Relaxed structures from a DFT study of interstitial Cu at the Lomer edge dislocation in Ge (Fd-3m)

They can include metastable forms and reference structures, such as a clean host or a free molecule. Learned potentials proposed many of the starting structures, and made any amorphous part.

The host after the guest has left (Ge560), relaxed in r2SCAN:
560
Lattice="19.962 -20.1924 -2.0262 19.9653 20.1924 1.9898 0 0 16.0607" pbc="T T T"
Ge 28.532 -6.355 -0.056
Ge 30.56 -4.851 -0.056
Ge 20.049 -18.025 -0.014
Ge 22.154 -16.594 -0.025
Ge 18.191 -16.509 -0.042
Ge 20.507 -12.264 -0.024
Ge 24.504 -12.278 -0.027
Ge 16.602 -12.209 -0.017
Ge 12.665 -12.083 -0.012
Ge 26.567 -10.856 -0.029
Ge 10.645 -10.764 -0.01
Ge 14.672 -10.765 -0.017
Ge 18.573 -10.79 -0.021
Ge 22.51 -10.814 -0.027
Ge 8.64 -6.774 -0.007
Ge 12.642 -6.774 -0.013
Ge 16.525 -6.609 -0.017
Ge 20.403 -6.486 -0.024
Ge 24.434 -6.447 -0.027
Ge 32.647 -6.32 -0.039
Ge 10.641 -5.482 -0.01
Ge 6.77 -5.268 -0.007
Ge 14.513 -5.27 -0.013
Ge 18.363 -5.055 -0.02
Ge 22.343 -5.028 -0.022
Ge 26.405 -4.955 -0.024
Ge 34.792 -4.935 -0.015
Ge 9.396 -1.317 -0.011
Ge 11.89 -1.317 -0.008
Ge 5.631 -0.824 -0.003
Ge 15.653 -0.824 -0.016
Ge 1.593 -0.739 0.003
Ge 19.69 -0.745 -0.019
Ge 23.739 -0.688 -0.019
Ge 37.469 -0.676 -0.023
Ge 27.845 -0.553 -0.018
Ge 33.389 -0.555 0.003
Ge 30.583 -3.312 1.91
Ge 19.654 -19.437 1.986
Ge 22.341 -15.159 1.983
Ge 18.381 -15.118 1.986
Ge 20.407 -13.687 1.983
Ge 24.427 -13.743 1.981
Ge 16.525 -13.582 1.989
Ge 10.643 -9.426 1.997
Ge 14.671 -9.423 1.99
Ge 18.574 -9.396 1.987
Ge 22.511 -9.363 1.982
Ge 26.569 -9.353 1.979
Ge 30.604 -9.34 1.977
Ge 8.623 -8.107 2
Ge 12.661 -8.107 1.994
Ge 16.6 -7.98 1.99
Ge 20.5 -7.914 1.984
Ge 24.508 -7.914 1.982
Ge 28.573 -7.839 1.977
Ge 10.642 -4.179 1.998
Ge 6.863 -3.905 2.001
Ge 14.422 -3.908 1.994
Ge 18.176 -3.637 1.987
Ge 22.165 -3.591 1.984
Ge 26.289 -3.48 1.982
Ge 34.907 -3.451 1.99
Ge 8.868 -2.605 1.996
Ge 12.418 -2.607 1.999
Ge 5.182 -2.22 2.005
Ge 16.101 -2.221 1.992
Ge 20.057 -2.152 1.989
Ge 24.086 -2.106 1.99
Ge 37.113 -2.06 2.01
Ge 28.283 -1.985 1.977
Ge 32.858 -2.013 1.965
Ge 8.277 1.966 2
Ge 13.016 1.966 1.995
Ge 4.11 2.112 2.004
Ge 17.187 2.109 1.992
Ge 21.213 2.156 1.99
Ge 25.169 2.218 1.998
Ge 28.825 2.633 1.968
Ge 32.425 2.587 1.984
Ge 10.645 3.234 1.998
Ge 6.306 3.491 1.999
Ge 14.988 3.49 1.996
Ge 19.106 3.598 1.994
Ge 23.096 3.64 1.992
Ge 26.827 3.931 1.971
Ge 34.431 3.898 1.967
Ge 30.64 4.162 1.984
Ge 8.621 7.821 1.997
Ge 12.67 7.823 1.996
Ge 16.747 7.919 1.995
Ge 20.753 7.923 1.992
Ge 24.649 7.99 1.986
Ge 28.594 8.107 1.985
Ge 10.643 9.329 1.997
Ge 14.679 9.344 1.996
Ge 18.743 9.375 1.995
Ge 22.677 9.409 1.989
Ge 26.584 9.426 1.987
Ge 24.721 13.588 1.988
Ge 20.834 13.718 1.997
Ge 16.803 13.755 2
Ge 22.88 15.141 1.992
Ge 18.891 15.182 2.003
Ge 36.144 2.234 2.052
Ge 20.05 -18.024 3.988
Ge 22.155 -16.593 3.991
Ge 18.191 -16.509 4.01
Ge 20.507 -12.264 3.993
Ge 24.504 -12.277 3.989
Ge 16.602 -12.209 3.995
Ge 12.665 -12.083 3.998
Ge 26.568 -10.855 3.988
Ge 10.645 -10.764 4.004
Ge 14.672 -10.765 3.997
Ge 18.573 -10.79 3.995
Ge 22.51 -10.814 3.99
Ge 8.64 -6.774 4.008
Ge 12.643 -6.774 4.001
Ge 16.526 -6.609 3.997
Ge 20.404 -6.487 3.991
Ge 24.437 -6.444 3.988
Ge 28.556 -6.322 3.987
Ge 32.634 -6.304 3.985
Ge 10.641 -5.482 4.005
Ge 6.77 -5.268 4.007
Ge 14.513 -5.27 4.002
Ge 18.364 -5.055 3.995
Ge 22.344 -5.028 3.992
Ge 26.408 -4.951 3.988
Ge 34.786 -4.938 3.983
Ge 30.578 -4.775 3.986
Ge 9.398 -1.316 4.004
Ge 11.892 -1.318 4.007
Ge 31.777 -1.138 3.985
Ge 5.635 -0.822 4.011
Ge 15.654 -0.824 3.999
Ge 1.591 -0.726 4.014
Ge 19.696 -0.743 3.995
Ge 23.756 -0.677 3.993
Ge 37.393 -0.558 3.98
Ge 27.947 -0.539 3.989
Ge 7.865 0.551 4.008
Ge 13.426 0.55 4.002
Ge 3.758 0.695 4.01
Ge 17.535 0.691 3.999
Ge 21.59 0.748 3.997
Ge 25.667 0.81 3.993
Ge 35.402 0.863 3.978
Ge 31.928 1.281 3.987
Ge 29.41 1.402 3.983
Ge 10.646 4.771 4.005
Ge 6.44 4.954 4.007
Ge 14.854 4.954 4.003
Ge 18.917 5.032 4
Ge 22.896 5.059 3.997
Ge 26.739 5.278 3.989
Ge 34.483 5.26 3.983
Ge 30.619 5.475 3.987
Ge 8.594 6.304 4.006
Ge 12.695 6.304 4.004
Ge 16.825 6.451 4.003
Ge 20.856 6.494 4
Ge 24.728 6.619 3.994
Ge 28.618 6.771 3.991
Ge 32.617 6.773 3.983
Ge 18.737 10.83 4.002
Ge 22.673 10.804 3.996
Ge 26.58 10.769 3.994
Ge 14.674 10.851 4.004
Ge 24.65 12.215 3.994
Ge 16.736 12.284 4.006
Ge 20.744 12.286 4
Ge 12.661 12.366 4.004
Ge 19.063 16.627 4.011
Ge 23.067 16.561 4
Ge 21.185 18.049 4.001
Ge 37.114 -2.059 5.948
Ge 36.144 2.233 5.907
Ge 19.665 -19.436 5.993
Ge 22.342 -15.159 5.999
Ge 18.387 -15.107 6.01
Ge 20.414 -13.68 6.007
Ge 24.428 -13.742 5.997
Ge 16.53 -13.573 6.007
Ge 10.643 -9.426 6.011
Ge 14.67 -9.423 6.004
Ge 18.573 -9.396 6.002
Ge 22.511 -9.363 5.998
Ge 26.569 -9.352 5.996
Ge 30.604 -9.34 5.996
Ge 8.623 -8.107 6.015
Ge 12.661 -8.106 6.009
Ge 16.6 -7.98 6.005
Ge 20.5 -7.914 6
Ge 24.508 -7.914 5.996
Ge 28.573 -7.838 5.998
Ge 10.642 -4.179 6.012
Ge 6.863 -3.906 6.015
Ge 14.422 -3.908 6.009
Ge 18.176 -3.637 6
Ge 22.165 -3.591 5.997
Ge 26.289 -3.478 5.993
Ge 34.908 -3.452 5.978
Ge 8.867 -2.605 6.01
Ge 12.418 -2.607 6.015
Ge 5.181 -2.22 6.017
Ge 16.101 -2.221 6.006
Ge 20.058 -2.152 6.003
Ge 24.086 -2.106 5.996
Ge 28.284 -1.985 6.001
Ge 32.856 -2.017 6.003
Ge 8.278 1.967 6.016
Ge 13.016 1.966 6.01
Ge 4.111 2.112 6.018
Ge 17.187 2.109 6.006
Ge 21.212 2.156 6.002
Ge 25.169 2.218 5.988
Ge 28.825 2.632 5.997
Ge 32.425 2.585 5.99
Ge 10.645 3.235 6.013
Ge 6.306 3.492 6.015
Ge 14.988 3.491 6.011
Ge 19.105 3.598 6.008
Ge 23.095 3.64 6.005
Ge 26.827 3.93 6.009
Ge 34.43 3.897 5.996
Ge 30.64 4.162 5.99
Ge 8.622 7.823 6.014
Ge 12.668 7.824 6.012
Ge 16.746 7.92 6.01
Ge 20.753 7.923 6.006
Ge 24.649 7.99 6.001
Ge 28.593 8.108 5.996
Ge 10.643 9.333 6.013
Ge 14.678 9.345 6.011
Ge 18.743 9.376 6.009
Ge 22.677 9.409 6.003
Ge 26.583 9.426 6.001
Ge 24.72 13.587 6.002
Ge 20.834 13.716 6.008
Ge 16.8 13.759 6.01
Ge 22.879 15.141 6.004
Ge 18.892 15.177 6.007
Ge 30.583 -3.316 6.064
Ge 35.618 0.874 7.946
Ge 20.04 -18.036 8.006
Ge 22.146 -16.595 8.003
Ge 18.166 -16.538 8.005
Ge 20.509 -12.26 8.013
Ge 24.504 -12.277 8.005
Ge 16.601 -12.203 8.013
Ge 12.664 -12.079 8.015
Ge 26.568 -10.855 8.005
Ge 10.644 -10.762 8.02
Ge 14.671 -10.76 8.013
Ge 18.574 -10.787 8.012
Ge 22.512 -10.811 8.008
Ge 8.64 -6.774 8.023
Ge 12.642 -6.774 8.016
Ge 16.525 -6.608 8.012
Ge 20.403 -6.485 8.006
Ge 24.435 -6.445 8.003
Ge 28.532 -6.354 8.031
Ge 32.647 -6.32 8.009
Ge 10.641 -5.481 8.019
Ge 6.77 -5.268 8.022
Ge 14.512 -5.269 8.017
Ge 18.363 -5.054 8.009
Ge 22.344 -5.027 8.005
Ge 26.406 -4.953 8.001
Ge 30.56 -4.851 8.031
Ge 34.792 -4.935 7.982
Ge 9.396 -1.317 8.018
Ge 11.89 -1.317 8.021
Ge 5.632 -0.825 8.025
Ge 15.652 -0.824 8.014
Ge 1.593 -0.739 8.025
Ge 19.691 -0.745 8.01
Ge 23.739 -0.688 8.005
Ge 37.469 -0.678 7.984
Ge 27.846 -0.554 7.997
Ge 33.389 -0.558 7.962
Ge 7.862 0.55 8.022
Ge 13.424 0.55 8.017
Ge 3.753 0.692 8.023
Ge 17.532 0.692 8.014
Ge 21.581 0.748 8.011
Ge 25.62 0.83 8.004
Ge 29.368 1.327 7.993
Ge 31.862 1.317 8.001
Ge 10.646 4.772 8.02
Ge 6.44 4.954 8.023
Ge 14.854 4.954 8.018
Ge 18.916 5.033 8.015
Ge 22.894 5.06 8.011
Ge 26.732 5.289 8.01
Ge 34.487 5.274 7.992
Ge 30.622 5.479 7.992
Ge 8.595 6.304 8.021
Ge 12.696 6.305 8.019
Ge 16.825 6.452 8.018
Ge 20.855 6.495 8.015
Ge 24.721 6.627 8.014
Ge 28.619 6.774 8.002
Ge 32.617 6.781 7.998
Ge 18.737 10.831 8.016
Ge 22.673 10.804 8.011
Ge 26.58 10.769 8.008
Ge 14.674 10.851 8.018
Ge 24.65 12.215 8.008
Ge 16.736 12.284 8.014
Ge 20.744 12.285 8.013
Ge 12.661 12.366 8.018
Ge 19.063 16.627 8.006
Ge 23.067 16.561 8.012
Ge 21.185 18.049 8.004
Ge 19.667 -19.439 10.016
Ge 22.334 -15.164 10.012
Ge 18.363 -15.128 10.015
Ge 20.4 -13.694 10.013
Ge 24.421 -13.748 10.009
Ge 16.523 -13.574 10.019
Ge 10.643 -9.424 10.027
Ge 14.669 -9.419 10.02
Ge 18.573 -9.392 10.018
Ge 22.514 -9.358 10.012
Ge 26.562 -9.365 10.022
Ge 30.607 -9.344 10.012
Ge 8.623 -8.106 10.03
Ge 12.66 -8.104 10.024
Ge 16.6 -7.977 10.021
Ge 20.5 -7.912 10.015
Ge 24.511 -7.912 10.012
Ge 28.565 -7.858 10.026
Ge 10.642 -4.179 10.027
Ge 6.864 -3.907 10.03
Ge 14.421 -3.908 10.024
Ge 18.175 -3.638 10.016
Ge 22.163 -3.593 10.013
Ge 26.28 -3.491 10.01
Ge 34.934 -3.488 10.002
Ge 30.608 -3.259 10
Ge 8.868 -2.606 10.026
Ge 12.417 -2.607 10.03
Ge 5.183 -2.221 10.032
Ge 16.1 -2.221 10.022
Ge 20.056 -2.152 10.019
Ge 24.082 -2.105 10.015
Ge 37.127 -2.093 9.995
Ge 28.251 -1.966 10.01
Ge 32.972 -1.954 9.989
Ge 8.274 1.965 10.03
Ge 13.014 1.966 10.025
Ge 4.103 2.108 10.032
Ge 17.186 2.109 10.021
Ge 21.21 2.155 10.017
Ge 25.163 2.223 10.013
Ge 36.061 2.226 9.987
Ge 28.839 2.613 10.002
Ge 32.387 2.609 10.005
Ge 10.643 3.235 10.027
Ge 6.301 3.49 10.029
Ge 14.986 3.491 10.025
Ge 19.104 3.598 10.023
Ge 23.089 3.644 10.02
Ge 26.836 3.917 10.011
Ge 34.386 3.919 10.002
Ge 30.614 4.186 10.007
Ge 8.621 7.821 10.03
Ge 12.67 7.823 10.027
Ge 16.747 7.919 10.025
Ge 20.752 7.923 10.021
Ge 24.647 7.995 10.02
Ge 28.594 8.108 10.01
Ge 10.643 9.33 10.028
Ge 14.679 9.344 10.025
Ge 18.743 9.376 10.024
Ge 22.674 9.412 10.021
Ge 26.584 9.427 10.015
Ge 24.721 13.587 10.016
Ge 20.833 13.718 10.019
Ge 16.803 13.755 10.02
Ge 22.88 15.141 10.017
Ge 18.891 15.182 10.011
Ge 20.04 -18.035 12.028
Ge 22.146 -16.595 12.021
Ge 18.166 -16.538 12.023
Ge 20.507 -12.261 12.016
Ge 24.496 -12.288 12.018
Ge 16.6 -12.202 12.026
Ge 12.663 -12.079 12.032
Ge 26.557 -10.874 12.018
Ge 10.644 -10.761 12.035
Ge 14.67 -10.76 12.027
Ge 18.573 -10.787 12.024
Ge 22.511 -10.813 12.015
Ge 8.641 -6.775 12.039
Ge 12.643 -6.774 12.033
Ge 16.526 -6.608 12.029
Ge 20.404 -6.486 12.022
Ge 24.437 -6.447 12.02
Ge 28.557 -6.318 12.018
Ge 32.654 -6.311 12.016
Ge 10.641 -5.481 12.036
Ge 6.771 -5.268 12.038
Ge 14.513 -5.269 12.033
Ge 18.364 -5.054 12.026
Ge 22.345 -5.027 12.022
Ge 26.407 -4.952 12.02
Ge 34.803 -4.948 12.014
Ge 30.605 -4.776 12.017
Ge 9.395 -1.317 12.034
Ge 11.89 -1.318 12.037
Ge 5.631 -0.825 12.041
Ge 15.652 -0.825 12.029
Ge 1.594 -0.743 12.044
Ge 19.689 -0.745 12.026
Ge 23.736 -0.689 12.023
Ge 37.476 -0.685 12.011
Ge 27.843 -0.551 12.02
Ge 33.377 -0.553 12.013
Ge 7.861 0.549 12.038
Ge 13.424 0.55 12.032
Ge 3.752 0.692 12.04
Ge 17.531 0.692 12.029
Ge 21.579 0.75 12.027
Ge 25.615 0.83 12.024
Ge 35.606 0.843 12.009
Ge 29.365 1.329 12.014
Ge 31.859 1.329 12.017
Ge 10.646 4.77 12.035
Ge 6.436 4.951 12.037
Ge 14.854 4.953 12.033
Ge 18.917 5.032 12.03
Ge 22.893 5.06 12.028
Ge 26.74 5.277 12.019
Ge 34.479 5.275 12.013
Ge 30.612 5.486 12.016
Ge 8.593 6.3 12.036
Ge 12.696 6.302 12.034
Ge 16.826 6.45 12.032
Ge 20.855 6.495 12.03
Ge 24.728 6.619 12.024
Ge 28.612 6.78 12.021
Ge 32.61 6.784 12.013
Ge 14.68 10.843 12.037
Ge 18.739 10.83 12.031
Ge 22.67 10.809 12.025
Ge 26.582 10.768 12.024
Ge 24.651 12.214 12.023
Ge 16.739 12.283 12.029
Ge 20.742 12.29 12.027
Ge 12.67 12.358 12.037
Ge 19.081 16.607 12.028
Ge 23.072 16.557 12.028
Ge 21.19 18.045 12.022
Ge 19.666 -19.436 14.039
Ge 22.339 -15.162 14.03
Ge 18.385 -15.108 14.022
Ge 20.413 -13.681 14.02
Ge 24.424 -13.747 14.027
Ge 16.53 -13.573 14.031
Ge 10.643 -9.426 14.044
Ge 14.669 -9.422 14.036
Ge 18.573 -9.396 14.033
Ge 22.51 -9.365 14.026
Ge 26.561 -9.366 14.014
Ge 30.606 -9.345 14.021
Ge 8.623 -8.107 14.046
Ge 12.66 -8.106 14.04
Ge 16.599 -7.98 14.036
Ge 20.499 -7.914 14.03
Ge 24.507 -7.916 14.026
Ge 28.564 -7.858 14.01
Ge 10.642 -4.179 14.043
Ge 6.864 -3.906 14.046
Ge 14.421 -3.907 14.04
Ge 18.175 -3.638 14.032
Ge 22.164 -3.593 14.03
Ge 26.28 -3.49 14.028
Ge 34.934 -3.487 14.027
Ge 30.607 -3.259 14.035
Ge 8.868 -2.605 14.042
Ge 12.417 -2.607 14.045
Ge 5.183 -2.221 14.049
Ge 16.101 -2.22 14.037
Ge 20.056 -2.152 14.035
Ge 24.083 -2.105 14.033
Ge 37.127 -2.092 14.025
Ge 28.251 -1.965 14.03
Ge 32.972 -1.954 14.039
Ge 8.274 1.965 14.046
Ge 13.014 1.966 14.04
Ge 4.103 2.108 14.05
Ge 17.185 2.109 14.037
Ge 21.209 2.156 14.035
Ge 25.162 2.224 14.034
Ge 36.061 2.227 14.031
Ge 28.839 2.613 14.025
Ge 32.387 2.61 14.03
Ge 10.643 3.234 14.043
Ge 6.301 3.49 14.045
Ge 14.986 3.49 14.041
Ge 19.103 3.598 14.039
Ge 23.089 3.644 14.037
Ge 26.836 3.917 14.029
Ge 34.386 3.92 14.022
Ge 30.614 4.187 14.026
Ge 8.621 7.817 14.043
Ge 12.671 7.82 14.042
Ge 16.751 7.915 14.04
Ge 20.753 7.923 14.037
Ge 24.646 7.995 14.028
Ge 28.594 8.108 14.031
Ge 10.645 9.325 14.042
Ge 14.684 9.337 14.041
Ge 18.744 9.376 14.04
Ge 22.674 9.413 14.031
Ge 26.584 9.427 14.033
Ge 24.723 13.586 14.032
Ge 16.813 13.747 14.041
Ge 20.84 13.713 14.039
Ge 22.883 15.14 14.035
Ge 18.899 15.174 14.038
Ge 13.424 0.55 16.048
Ge 17.532 0.692 16.045
Ge 21.58 0.749 16.044
Ge 25.619 0.83 16.044
Ge 29.368 1.328 16.035
Ge 31.862 1.319 16.034
Ge 14.855 4.953 16.049
Ge 18.917 5.032 16.046
Ge 22.894 5.06 16.045
Ge 26.731 5.29 16.028
Ge 34.486 5.275 16.034
Ge 30.622 5.479 16.041
Ge 12.696 6.302 16.05
Ge 16.826 6.45 16.049
Ge 20.856 6.495 16.046
Ge 24.721 6.627 16.034
Ge 28.619 6.773 16.04
Ge 32.617 6.782 16.028
Ge 14.68 10.843 16.045
Ge 18.74 10.829 16.049
Ge 22.673 10.804 16.043
Ge 26.581 10.769 16.041
Ge 24.65 12.215 16.04
Ge 20.744 12.287 16.048
Ge 12.67 12.357 16.046
Ge 19.081 16.608 16.05
Ge 23.072 16.557 16.045
Ge 21.19 18.045 16.043
Ge 7.862 0.55 16.054
Ge 3.753 0.692 16.058
Ge 35.618 0.875 16.071
Ge 10.647 4.77 16.051
Ge 6.439 4.952 16.052
Ge 8.594 6.301 16.051
Ge 16.739 12.283 16.052
